Relaxed structures: Fm-3m GeTe(100) on Fm-3m SrS(100)

1 cell of GeTe(100) on 1 of SrS(100), with [01-1] along [011]; the film is strained by +1.4% and +1.4% in the plane and +0.1% along its normal. The learned potential PET-MAD placed the film on the substrate, for up to three pairs of terminations. DFT then relaxed up to 6 Å on each side of the interface, with the rest of the substrate held and the rest of the film rigid, and the same atoms of each slab alone.

The interface (8 Ge, 6 S, 6 Sr and 8 Te atoms), relaxed in r2SCAN+rVV10:
28
Lattice="4.2603 0 0 0 4.2603 0 0 0 53.76" pbc="T T F"
S 0.004 0.003 7.337
Sr 2.134 2.133 7.382
Sr 0.005 0.004 10.324
S 2.133 2.134 10.34
S 0 0 13.346
Sr 2.13 2.13 13.346
Sr 0 0 16.359
S 2.13 2.13 16.359
S 0.005 0.013 19.357
Sr 2.135 2.143 19.376
Sr 0.009 0.024 22.337
S 2.14 2.152 22.399
Ge 2.156 2.12 25.49
Te 0.034 3.991 25.597
Te 2.165 1.893 28.444
Ge 0.036 4.245 28.495
Ge 2.167 1.925 31.46
Te 0.037 4.055 31.46
Te 2.167 1.925 34.436
Ge 0.037 4.055 34.436
Ge 2.167 1.925 37.412
Te 0.037 4.055 37.412
Te 2.167 1.925 40.388
Ge 0.037 4.055 40.388
Te 0.039 3.928 43.455
Ge 2.166 2.032 43.566
Ge 0.033 4.227 46.227
Te 2.164 1.785 46.384

The strained slab of Fm-3m GeTe(100) alone (8 Ge and 8 Te atoms), relaxed in r2SCAN+rVV10:
16
Lattice="4.2603 0 0 0 4.2603 0 0 0 34.56" pbc="T T F"
Te 0.047 4.05 6.828
Ge 2.177 2.2 7.041
Ge 0.045 0.002 9.634
Te 2.175 1.937 9.774
Ge 2.175 2.016 12.819
Te 0.045 4.146 12.819
Te 2.175 2.016 15.795
Ge 0.045 4.146 15.795
Ge 2.175 2.016 18.771
Te 0.045 4.146 18.771
Te 2.175 2.016 21.746
Ge 0.045 4.146 21.746
Te 0.048 4.019 24.814
Ge 2.175 2.123 24.925
Ge 0.042 0.058 27.585
Te 2.172 1.876 27.742
